Relaxed structures: amorphous B0.8Ba0.2O1.4 on 4H-SiC

The learned potential PET-MAD made the insulator by melting and quenching. DFT then relaxed each cell, the stacks only partly.

A periodic stack with two interfaces, and hydrogen caps where the channel is cut (B36Ba9C120H24O75Si120), relaxed in r2SCAN:
384
Lattice="9.2284 5.328 0 -9.2284 5.328 0 0 0 48.3766" pbc="T T T"
Si -1.555 2.646 -0.001
Si 4.561 2.637 0.032
Si -4.594 2.666 0.043
Si 0.039 5.293 0.001
Si 3.038 5.307 0.027
Si -1.559 8.027 0.012
Si -0.013 10.617 0.009
Si 6.133 5.345 0.071
C 0.013 1.765 0.533
C -4.6 4.434 0.603
C -1.525 4.434 0.552
C 4.597 4.439 0.6
C -3.082 7.119 0.577
C -0.01 7.101 0.569
C 3.071 7.105 0.589
C 1.523 9.753 0.625
C -3.076 1.775 0.718
C 1.542 4.402 0.668
C 7.667 4.453 0.664
C -6.15 7.07 0.696
Si 0.006 1.775 2.485
Si -4.609 4.44 2.488
Si -1.537 4.437 2.479
Si 1.539 4.427 2.527
Si 4.609 4.439 2.513
Si 7.684 4.442 2.534
Si -6.152 7.095 2.532
Si -3.079 7.103 2.488
Si -0.003 7.104 2.495
Si 3.074 7.109 2.506
Si 1.537 9.764 2.507
Si -3.075 1.778 2.556
C -1.538 0.888 3.142
C 1.538 0.888 3.142
C -6.152 3.552 3.142
C -3.076 3.552 3.142
C 0 3.552 3.142
C 3.076 3.552 3.142
C 6.152 3.552 3.142
C -4.614 6.216 3.142
C -1.538 6.216 3.142
C 1.538 6.216 3.142
C 4.614 6.216 3.142
C 0 8.88 3.142
Si -1.538 0.888 5.036
Si 1.538 0.888 5.036
Si -6.152 3.552 5.036
Si -3.076 3.552 5.036
Si 0 3.552 5.036
Si 3.076 3.552 5.036
Si 6.152 3.552 5.036
Si -4.614 6.216 5.036
Si -1.538 6.216 5.036
Si 1.538 6.216 5.036
Si 4.614 6.216 5.036
Si 0 8.88 5.036
C -3.076 1.776 5.666
C 0 1.776 5.666
C 3.076 1.776 5.666
C -7.69 4.44 5.666
C -4.614 4.44 5.666
C -1.538 4.44 5.666
C 1.538 4.44 5.666
C 4.614 4.44 5.666
C 7.69 4.44 5.666
C -3.076 7.104 5.666
C 0 7.104 5.666
C 3.076 7.104 5.666
Si -3.076 1.776 7.554
Si 0 1.776 7.554
Si 3.076 1.776 7.554
Si -7.69 4.44 7.554
Si -4.614 4.44 7.554
Si -1.538 4.44 7.554
Si 1.538 4.44 7.554
Si 4.614 4.44 7.554
Si 7.69 4.44 7.554
Si -3.076 7.104 7.554
Si 0 7.104 7.554
Si 3.076 7.104 7.554
C 0 0 8.178
C -4.614 2.664 8.178
C -1.538 2.664 8.178
C 1.538 2.664 8.178
C 4.614 2.664 8.178
C -6.152 5.328 8.178
C -3.076 5.328 8.178
C 0 5.328 8.178
C 3.076 5.328 8.178
C 6.152 5.328 8.178
C -1.538 7.992 8.178
C 1.538 7.992 8.178
Si 0 0 10.071
Si -4.614 2.664 10.071
Si -1.538 2.664 10.071
Si 1.538 2.664 10.071
Si 4.614 2.664 10.071
Si -6.152 5.328 10.071
Si -3.076 5.328 10.071
Si 0 5.328 10.071
Si 3.076 5.328 10.071
Si 6.152 5.328 10.071
Si -1.538 7.992 10.071
Si 1.538 7.992 10.071
C -3.076 1.776 10.702
C 0 1.776 10.702
C 3.076 1.776 10.702
C -7.69 4.44 10.702
C -4.614 4.44 10.702
C -1.538 4.44 10.702
C 1.538 4.44 10.702
C 4.614 4.44 10.702
C 7.69 4.44 10.702
C -3.076 7.104 10.702
C 0 7.104 10.702
C 3.076 7.104 10.702
H -3.076 1.776 11.772
H 0 1.776 11.772
H 3.076 1.776 11.772
H -7.69 4.44 11.772
H -4.614 4.44 11.772
H -1.538 4.44 11.772
H 1.538 4.44 11.772
H 4.614 4.44 11.772
H 7.69 4.44 11.772
H -3.076 7.104 11.772
H 0 7.104 11.772
H 3.076 7.104 11.772
H -3.076 1.776 15.632
H 0 1.776 15.632
H 3.076 1.776 15.632
H -7.69 4.44 15.632
H -4.614 4.44 15.632
H -1.538 4.44 15.632
H 1.538 4.44 15.632
H 4.614 4.44 15.632
H 7.69 4.44 15.632
H -3.076 7.104 15.632
H 0 7.104 15.632
H 3.076 7.104 15.632
C -3.076 1.776 16.702
C 0 1.776 16.702
C 3.076 1.776 16.702
C -7.69 4.44 16.702
C -4.614 4.44 16.702
C -1.538 4.44 16.702
C 1.538 4.44 16.702
C 4.614 4.44 16.702
C 7.69 4.44 16.702
C -3.076 7.104 16.702
C 0 7.104 16.702
C 3.076 7.104 16.702
Si 0 0 17.333
Si -4.614 2.664 17.333
Si -1.538 2.664 17.333
Si 1.538 2.664 17.333
Si 4.614 2.664 17.333
Si -6.152 5.328 17.333
Si -3.076 5.328 17.333
Si 0 5.328 17.333
Si 3.076 5.328 17.333
Si 6.152 5.328 17.333
Si -1.538 7.992 17.333
Si 1.538 7.992 17.333
C 0 0 19.227
C -4.614 2.664 19.227
C -1.538 2.664 19.227
C 1.538 2.664 19.227
C 4.614 2.664 19.227
C -6.152 5.328 19.227
C -3.076 5.328 19.227
C 0 5.328 19.227
C 3.076 5.328 19.227
C 6.152 5.328 19.227
C -1.538 7.992 19.227
C 1.538 7.992 19.227
Si -3.076 1.776 19.85
Si 0 1.776 19.85
Si 3.076 1.776 19.85
Si -7.69 4.44 19.85
Si -4.614 4.44 19.85
Si -1.538 4.44 19.85
Si 1.538 4.44 19.85
Si 4.614 4.44 19.85
Si 7.69 4.44 19.85
Si -3.076 7.104 19.85
Si 0 7.104 19.85
Si 3.076 7.104 19.85
C -3.076 1.776 21.738
C 0 1.776 21.738
C 3.076 1.776 21.738
C -7.69 4.44 21.738
C -4.614 4.44 21.738
C -1.538 4.44 21.738
C 1.538 4.44 21.738
C 4.614 4.44 21.738
C 7.69 4.44 21.738
C -3.076 7.104 21.738
C 0 7.104 21.738
C 3.076 7.104 21.738
Si -1.538 0.888 22.369
Si 1.538 0.888 22.369
Si -6.152 3.552 22.369
Si -3.076 3.552 22.369
Si 0 3.552 22.369
Si 3.076 3.552 22.369
Si 6.152 3.552 22.369
Si -4.614 6.216 22.369
Si -1.538 6.216 22.369
Si 1.538 6.216 22.369
Si 4.614 6.216 22.369
Si 0 8.88 22.369
C -1.538 0.888 24.262
C 1.538 0.888 24.262
C -6.152 3.552 24.262
C -3.076 3.552 24.262
C 0 3.552 24.262
C 3.076 3.552 24.262
C 6.152 3.552 24.262
C -4.614 6.216 24.262
C -1.538 6.216 24.262
C 1.538 6.216 24.262
C 4.614 6.216 24.262
C 0 8.88 24.262
Si -3.083 1.779 24.866
Si 0.014 1.783 24.919
Si 3.065 1.775 24.886
Si -4.611 4.441 24.887
Si -1.539 4.423 24.87
Si 1.529 4.443 24.895
Si 4.614 4.44 24.892
Si -3.065 7.103 24.873
Si 0.001 7.11 24.911
Si 3.082 7.103 24.911
Si -1.531 9.77 24.911
Si 1.526 9.772 24.874
C -1.555 4.391 26.738
C 6.122 7.112 26.728
C 1.513 9.782 26.724
C 0.041 1.809 26.83
C 3.062 1.783 26.786
C 4.608 4.435 26.799
C -4.612 4.465 26.797
C 1.511 4.477 26.782
C 7.698 4.462 26.814
C -3.044 7.101 26.752
C 3.09 7.112 26.845
C -0.004 7.122 26.856
Si -6.197 5.326 27.332
Si -4.598 7.959 27.313
Si -1.555 2.595 27.367
Si -4.592 2.693 27.42
Si -3.044 5.328 27.354
Si -0.061 5.315 27.382
Si 3.052 5.317 27.44
Si 6.147 5.352 27.357
Si -1.551 8.029 27.443
Si 1.547 8.045 27.393
Si 0.024 0.036 27.521
Si 1.58 2.742 27.483
O -4.514 7.75 28.914
O -1.706 2.304 29.007
O -6.311 5.117 28.973
O -0.394 5.213 29.003
O -2.817 5.26 29.006
O 6.185 5.544 28.992
O 1.721 8.295 29.035
O 0.084 0.128 29.11
O -4.464 2.813 29.09
O 1.795 3.001 29.12
O 2.978 5.177 29.055
O -1.587 8.028 29.097
B -6.708 3.938 29.54
B -1.605 4.991 29.593
B 6.898 6.524 29.68
B 2.48 4.134 29.921
B 4.756 3.005 30.108
B -4.692 3.339 30.321
B -1.943 8.214 30.381
O 3.68 3.562 30.704
O -5.985 3.662 30.713
O -3.267 8.36 30.815
O -1.585 4.476 30.866
O 1.566 4.621 30.927
Ba 0.283 1.872 31.009
O 6.988 6.47 31.003
O -3.781 3.504 31.339
O -1.067 8.321 31.43
B -2.45 3.75 31.616
B 1.759 5.833 31.584
O 0.588 6.633 31.709
O 2.934 6.234 32.098
B 0.033 7.804 32.067
Ba 5.198 5.052 32.404
O -1.906 3.319 32.79
O 0.503 8.558 33.147
Ba 3.234 8.459 33.403
B -2.462 2.456 33.716
O -7.9 5.392 33.713
O -1.717 1.252 33.812
B 0.364 9.805 33.794
O -3.563 2.688 34.398
O -4.173 8.157 34.358
O 2.021 4.148 34.713
O -0.743 9.96 34.665
B 2.394 5.342 34.889
B 7.847 5.814 34.884
B -3.48 7.352 35.036
O 2.811 6.504 35.103
Ba 2.609 1.793 35.468
O -2.956 6.479 35.779
O 7.475 6.299 36.129
O -5.98 4.396 36.18
O -0.653 4.636 36.372
B 2.273 9.033 36.634
Ba -3.289 3.94 36.728
B 0.187 3.796 36.764
O 1.294 8.382 37.033
O 0.932 2.895 37.255
B -1.284 0.982 37.399
O 3.838 2.702 37.826
O 8.902 5.44 37.842
Ba -0.854 7.048 37.773
B 5.06 3.018 37.958
O -2.965 8.678 38.063
O -1.759 2.002 38.216
O -2.346 5.107 38.829
B 0.339 0.38 39.017
O 1.296 5.999 39.253
B -1.049 2.322 39.373
O -7.847 4.933 39.412
B 2.279 6.771 39.661
O -0.003 1.484 39.75
Ba 2.028 3.544 39.81
O 3.61 6.274 39.833
O 2.201 8.132 39.931
B 1.169 8.991 39.886
B -1.956 4.636 40
O -1.16 3.443 40.081
B 4.656 5.582 40.247
O -0.159 8.703 40.228
O 6.027 5.878 40.346
O 4.694 4.217 40.655
B 6.058 4.571 40.878
O -4.434 5.493 41.052
O -2.102 5.225 41.234
B -5.483 6.211 41.222
O -6.501 6.9 41.28
B -0.799 9.033 41.418
O -2.175 9.163 41.378
B -3.201 5.79 41.832
O -0.045 9.182 42.516
O -3.305 6.479 42.926
O 5.171 5.509 43.121
B 4.93 6.745 43.27
O -4.532 2.639 43.384
B 0.107 9.059 43.892
O 1.286 8.577 44.354
Ba 5.523 3.269 44.498
O -0.923 9.379 44.72
O 3.266 2.108 44.773
Ba -4.714 4.858 44.905
O 1.574 6.351 45.036
B 1.476 7.66 45.385
B 3.074 2.345 46.059
B -0.848 9.389 46.132
B 1.575 5.575 46.195
O 1.866 2.595 46.734
O 0.357 5.296 46.748
O -3.053 5.421 46.661
B 6.132 7.062 46.672
O 1.522 8.046 46.69
O -1.526 8.347 46.724
O -0.18 10.382 46.743
O -1.894 2.396 46.754
O 4.302 2.674 46.787
O -6.212 5.332 46.769
O 2.797 5.32 46.758
O 6.101 5.662 46.777
O 4.934 7.773 46.763
Si -3.075 5.341 48.236
Si -6.155 5.313 48.343
Si 1.607 2.628 48.357
Si 1.537 8.007 48.353

A periodic stack with two interfaces, and hydrogen caps where the channel is cut (B36Ba9C120H24O75Si120), relaxed in r2SCAN:
384
Lattice="9.2284 5.328 0 -9.2284 5.328 0 0 0 47.502" pbc="T T T"
Si 0.022 0.038 0.017
Si 1.496 2.641 0.031
Si -3.029 5.312 0.033
Si -0.04 5.313 0
Si 3.078 5.315 0.021
Si 6.157 5.381 0.025
Si -4.566 7.991 0.018
Si -1.576 8.008 0.018
Si -1.592 2.616 0.05
C -0.002 7.118 0.545
C 3.086 1.791 0.58
C -7.677 4.444 0.589
C 1.517 4.434 0.588
C 4.634 4.442 0.614
C -4.607 4.451 0.575
C 7.702 4.462 0.6
C -0.031 1.78 0.688
C -1.536 4.399 0.662
C -3.067 7.08 0.679
C 3.062 7.078 0.673
C 6.095 7.124 0.672
Si -0.008 1.777 2.54
Si -7.686 4.439 2.494
Si -4.613 4.442 2.493
Si -1.537 4.427 2.531
Si 1.53 4.439 2.503
Si 4.621 4.442 2.51
Si 7.695 4.445 2.507
Si -6.148 7.105 2.497
Si -3.075 7.096 2.535
Si 0.003 7.108 2.484
Si 3.075 7.098 2.524
Si 6.137 7.109 2.532
C -1.538 0.888 3.142
C 1.538 0.888 3.142
C -6.152 3.552 3.142
C -3.076 3.552 3.142
C 0 3.552 3.142
C 3.076 3.552 3.142
C 6.152 3.552 3.142
C -4.614 6.216 3.142
C -1.538 6.216 3.142
C 1.538 6.216 3.142
C 4.614 6.216 3.142
C 0 8.88 3.142
Si -1.538 0.888 5.036
Si 1.538 0.888 5.036
Si -6.152 3.552 5.036
Si -3.076 3.552 5.036
Si 0 3.552 5.036
Si 3.076 3.552 5.036
Si 6.152 3.552 5.036
Si -4.614 6.216 5.036
Si -1.538 6.216 5.036
Si 1.538 6.216 5.036
Si 4.614 6.216 5.036
Si 0 8.88 5.036
C -3.076 1.776 5.666
C 0 1.776 5.666
C 3.076 1.776 5.666
C -7.69 4.44 5.666
C -4.614 4.44 5.666
C -1.538 4.44 5.666
C 1.538 4.44 5.666
C 4.614 4.44 5.666
C 7.69 4.44 5.666
C -3.076 7.104 5.666
C 0 7.104 5.666
C 3.076 7.104 5.666
Si -3.076 1.776 7.554
Si 0 1.776 7.554
Si 3.076 1.776 7.554
Si -7.69 4.44 7.554
Si -4.614 4.44 7.554
Si -1.538 4.44 7.554
Si 1.538 4.44 7.554
Si 4.614 4.44 7.554
Si 7.69 4.44 7.554
Si -3.076 7.104 7.554
Si 0 7.104 7.554
Si 3.076 7.104 7.554
C 0 0 8.178
C -4.614 2.664 8.178
C -1.538 2.664 8.178
C 1.538 2.664 8.178
C 4.614 2.664 8.178
C -6.152 5.328 8.178
C -3.076 5.328 8.178
C 0 5.328 8.178
C 3.076 5.328 8.178
C 6.152 5.328 8.178
C -1.538 7.992 8.178
C 1.538 7.992 8.178
Si 0 0 10.071
Si -4.614 2.664 10.071
Si -1.538 2.664 10.071
Si 1.538 2.664 10.071
Si 4.614 2.664 10.071
Si -6.152 5.328 10.071
Si -3.076 5.328 10.071
Si 0 5.328 10.071
Si 3.076 5.328 10.071
Si 6.152 5.328 10.071
Si -1.538 7.992 10.071
Si 1.538 7.992 10.071
C -3.076 1.776 10.702
C 0 1.776 10.702
C 3.076 1.776 10.702
C -7.69 4.44 10.702
C -4.614 4.44 10.702
C -1.538 4.44 10.702
C 1.538 4.44 10.702
C 4.614 4.44 10.702
C 7.69 4.44 10.702
C -3.076 7.104 10.702
C 0 7.104 10.702
C 3.076 7.104 10.702
H -3.076 1.776 11.772
H 0 1.776 11.772
H 3.076 1.776 11.772
H -7.69 4.44 11.772
H -4.614 4.44 11.772
H -1.538 4.44 11.772
H 1.538 4.44 11.772
H 4.614 4.44 11.772
H 7.69 4.44 11.772
H -3.076 7.104 11.772
H 0 7.104 11.772
H 3.076 7.104 11.772
H -3.076 1.776 15.632
H 0 1.776 15.632
H 3.076 1.776 15.632
H -7.69 4.44 15.632
H -4.614 4.44 15.632
H -1.538 4.44 15.632
H 1.538 4.44 15.632
H 4.614 4.44 15.632
H 7.69 4.44 15.632
H -3.076 7.104 15.632
H 0 7.104 15.632
H 3.076 7.104 15.632
C -3.076 1.776 16.702
C 0 1.776 16.702
C 3.076 1.776 16.702
C -7.69 4.44 16.702
C -4.614 4.44 16.702
C -1.538 4.44 16.702
C 1.538 4.44 16.702
C 4.614 4.44 16.702
C 7.69 4.44 16.702
C -3.076 7.104 16.702
C 0 7.104 16.702
C 3.076 7.104 16.702
Si 0 0 17.333
Si -4.614 2.664 17.333
Si -1.538 2.664 17.333
Si 1.538 2.664 17.333
Si 4.614 2.664 17.333
Si -6.152 5.328 17.333
Si -3.076 5.328 17.333
Si 0 5.328 17.333
Si 3.076 5.328 17.333
Si 6.152 5.328 17.333
Si -1.538 7.992 17.333
Si 1.538 7.992 17.333
C 0 0 19.227
C -4.614 2.664 19.227
C -1.538 2.664 19.227
C 1.538 2.664 19.227
C 4.614 2.664 19.227
C -6.152 5.328 19.227
C -3.076 5.328 19.227
C 0 5.328 19.227
C 3.076 5.328 19.227
C 6.152 5.328 19.227
C -1.538 7.992 19.227
C 1.538 7.992 19.227
Si -3.076 1.776 19.85
Si 0 1.776 19.85
Si 3.076 1.776 19.85
Si -7.69 4.44 19.85
Si -4.614 4.44 19.85
Si -1.538 4.44 19.85
Si 1.538 4.44 19.85
Si 4.614 4.44 19.85
Si 7.69 4.44 19.85
Si -3.076 7.104 19.85
Si 0 7.104 19.85
Si 3.076 7.104 19.85
C -3.076 1.776 21.738
C 0 1.776 21.738
C 3.076 1.776 21.738
C -7.69 4.44 21.738
C -4.614 4.44 21.738
C -1.538 4.44 21.738
C 1.538 4.44 21.738
C 4.614 4.44 21.738
C 7.69 4.44 21.738
C -3.076 7.104 21.738
C 0 7.104 21.738
C 3.076 7.104 21.738
Si -1.538 0.888 22.369
Si 1.538 0.888 22.369
Si -6.152 3.552 22.369
Si -3.076 3.552 22.369
Si 0 3.552 22.369
Si 3.076 3.552 22.369
Si 6.152 3.552 22.369
Si -4.614 6.216 22.369
Si -1.538 6.216 22.369
Si 1.538 6.216 22.369
Si 4.614 6.216 22.369
Si 0 8.88 22.369
C -1.538 0.888 24.262
C 1.538 0.888 24.262
C -6.152 3.552 24.262
C -3.076 3.552 24.262
C 0 3.552 24.262
C 3.076 3.552 24.262
C 6.152 3.552 24.262
C -4.614 6.216 24.262
C -1.538 6.216 24.262
C 1.538 6.216 24.262
C 4.614 6.216 24.262
C 0 8.88 24.262
Si 6.151 7.101 24.85
Si -0.001 1.77 24.907
Si 3.061 1.782 24.903
Si -4.612 4.446 24.898
Si -1.544 4.435 24.862
Si 1.549 4.437 24.861
Si 4.617 4.444 24.934
Si -3.079 7.107 24.884
Si 0 7.104 24.881
Si 3.086 7.108 24.876
Si -1.538 9.765 24.944
Si 1.536 9.755 24.881
C -1.544 4.431 26.727
C 1.569 4.448 26.72
C 3.11 7.122 26.744
C 6.151 7.104 26.666
C -0.012 1.764 26.819
C 3.024 1.791 26.81
C -4.611 4.47 26.819
C -3.092 7.114 26.759
C 0.003 7.087 26.778
C 1.537 9.719 26.752
C 4.622 4.45 26.891
C -1.53 9.751 26.935
Si 0.015 5.285 27.264
Si -1.591 2.65 27.36
Si -4.561 2.666 27.369
Si 1.484 2.717 27.423
Si -6.192 5.323 27.366
Si -3.049 5.35 27.369
Si 3.071 5.375 27.398
Si -1.551 7.925 27.435
Si 1.568 7.937 27.38
Si -4.641 7.966 27.441
Si -9.168 5.306 27.463
Si 6.161 5.416 27.493
O 0.043 5.094 28.902
O -4.302 2.632 28.979
O -1.829 2.65 28.968
O -6.391 5.235 28.993
O -2.833 5.473 29.029
O 2.862 5.591 29.026
O -4.733 7.673 29.012
O 1.64 7.693 29.041
O 1.21 2.983 29.078
O -8.832 5.235 29.087
O 6.214 5.862 29.058
O -1.537 7.526 29.077
B -3.013 1.953 29.497
B 0.422 3.98 29.611
B -1.887 6.294 29.616
B -7.586 5.146 29.748
B 2.182 6.583 29.699
B 4.511 2.61 30.389
O 5.041 3.852 30.672
O -3.065 2.119 30.931
O 0.036 3.968 30.939
O -1.402 5.958 30.851
O -7.47 4.931 31.042
O 1.972 6.462 31.043
Ba -4.77 4.504 31.086
O -5.19 7.064 31.263
B -0.837 4.883 31.522
B 5.388 6.566 31.639
B 5.929 4.114 31.674
Ba -0.123 8.535 31.664
O 4.08 6.905 31.881
B 2.993 5.964 31.959
O 5.95 5.437 32.148
O -2.548 8.568 32.325
Ba 1.71 2.331 32.609
O 2.92 4.898 32.696
O -1.168 4.83 32.817
O -0.154 0.259 33.189
O -6.39 5.153 33.708
O 1.507 8.356 33.824
B 2.147 9.407 33.843
B -1.038 4.147 34.047
B 8.155 5.797 34.022
O -4.093 5.253 34.111
B -5.274 5.959 34.211
O -0.169 3.208 34.349
Ba 5.219 3.991 34.478
O -5.553 7.182 34.562
B -2.876 5.682 34.728
O 7.243 5.958 34.886
O -1.996 4.595 34.965
O -2.71 6.884 35.221
O -8.578 5.489 36.542
Ba -1.248 2.474 36.737
O 4.157 3.967 36.917
O -6.13 5.094 36.934
B -7.376 5.077 37.159
Ba -4.192 6.785 37.299
B 3.048 4.401 37.388
O 2.433 5.638 37.609
B -0.086 10.417 37.684
O 1.877 3.582 37.881
O 7.932 5.243 38.066
B 1.307 5.045 38.166
O 1.109 9.89 38.402
B 1.66 2.444 38.749
O -2.917 3.398 38.724
O 0.215 5.275 38.764
O 2.853 1.876 39.142
O 0.437 2.122 39.062
B -3.838 2.832 39.387
O -3.242 7.926 39.377
B 1.348 9.825 39.829
B -5.941 6.142 39.921
O 4.5 7.562 40.04
O -6.689 5.053 40.251
O -4.638 6.176 40.286
B -3.791 7.301 40.389
Ba 7.264 4.652 40.557
O 0.539 9.165 40.608
Ba -0.502 3.824 40.83
O -1.817 1.672 41.667
Ba 2.533 7.584 41.741
O -3.51 7.759 41.683
O 1.724 4.969 41.752
O 2.078 2.682 42.376
B 2.24 4.083 42.601
O -2.982 3.432 42.712
B -2.404 2.135 42.756
O -3.49 5.694 42.826
B -3.386 7.058 42.853
B -2.718 4.65 43.223
B 1.959 1.655 43.289
O -6.275 6.077 43.531
O 2.936 4.384 43.757
O 0.734 1.442 43.897
O -1.533 4.863 43.913
O 6.645 6.712 43.895
O -3.03 7.794 43.915
O -6.149 3.765 44.103
O 3.078 6.752 44.164
B -6.188 5.062 44.493
B 3.029 5.459 44.597
B 3.094 7.945 45.069
B 6.761 6.722 45.239
B 0.691 1.391 45.263
B -1.509 5.136 45.254
B -3.064 7.92 45.265
O -6.127 5.43 45.814
O 0.115 0.303 45.882
O -1.776 2.42 45.9
O 1.301 2.439 45.915
O -0.293 5.243 45.867
O 3.1 5.174 45.923
O -2.732 5.303 45.893
O 6.259 5.618 45.9
O -4.28 7.971 45.895
O -1.847 8.037 45.894
O 1.857 7.967 45.858
O 4.33 7.964 45.871
Si -6.139 5.34 47.446
Si 1.588 7.982 47.454
Si 4.546 7.983 47.485
